Relaxed point defects in Ba2LuNbO6 (Fm-3m)

Each is one defect in a periodic cell, named by the atoms that it adds and removes. Nearby atoms may have rearranged, and its site needn't be the most stable one. Unless it was free, the lattice is the bulk crystal's, which may come from another functional.

One O vacancy (Ba12Lu6Nb6O35), relaxed in r2SCAN:
59
Lattice="8.3859 4.193 -4.193 4.193 -8.3859 -4.193 -16.7719 20.9648 4.193" pbc="T T T"
O 8.444 -0.018 -6.387
Ba 6.307 2.076 -6.289
O 8.391 -4.187 -6.186
O 4.309 -6.412 -4.21
Lu 4.231 -4.19 -4.192
O 4.24 -2.003 -4.191
O 2.228 -0.017 -4.205
Nb 4.219 0.001 -4.194
O 6.225 0.022 -4.202
O 4.198 1.993 -4.199
Nb 0.03 4.194 -4.194
O 2.014 4.192 -4.192
Lu 4.214 4.195 -4.195
O 0.003 6.186 -4.194
O 4.243 6.381 -4.194
Lu 0.034 8.383 -4.206
O 2.236 8.364 -4.157
O 0.058 10.58 -4.175
O -1.957 12.543 -4.171
O 6.402 4.108 -4.108
O 0.027 4.193 -2.194
O -4.146 8.384 -2.19
O 0.05 12.58 -2.188
O -4.092 16.795 -2.202
Ba 2.129 -2.114 -2.095
Ba -2.091 2.125 -2.125
Ba 2.139 2.123 -2.123
Ba -2.064 6.291 -2.099
Ba 2.127 6.297 -2.091
Ba -6.257 10.485 -2.098
Ba -2.066 10.477 -2.104
Ba -6.261 14.68 -2.101
Ba -2.082 14.689 -2.11
Ba -6.272 18.868 -2.076
O 0.116 0.017 -1.974
O -4.184 4.192 -2
O 0.035 8.38 -2
O -4.19 12.58 -1.993
Nb 0.02 0.022 -0.022
Nb -4.159 4.185 0.002
O -2.155 4.158 -0.023
O -4.156 6.182 0.014
Nb -8.352 8.384 0.008
O -6.348 8.409 0.035
Lu -4.155 8.385 -0.003
O -8.377 10.386 0.001
O -4.165 10.58 0
Lu -8.358 12.583 -0.004
O -6.182 12.555 0.024
O -8.357 14.772 -0.001
O -10.351 16.784 0.017
Nb -8.36 16.773 -0.001
O -6.354 16.781 -0.022
O -8.351 18.772 0.006
Lu -8.352 20.978 0.002
O -8.285 23.167 -0.023
O -12.55 20.966 2
Ba -10.45 14.674 2.114
O -12.542 16.757 2.204
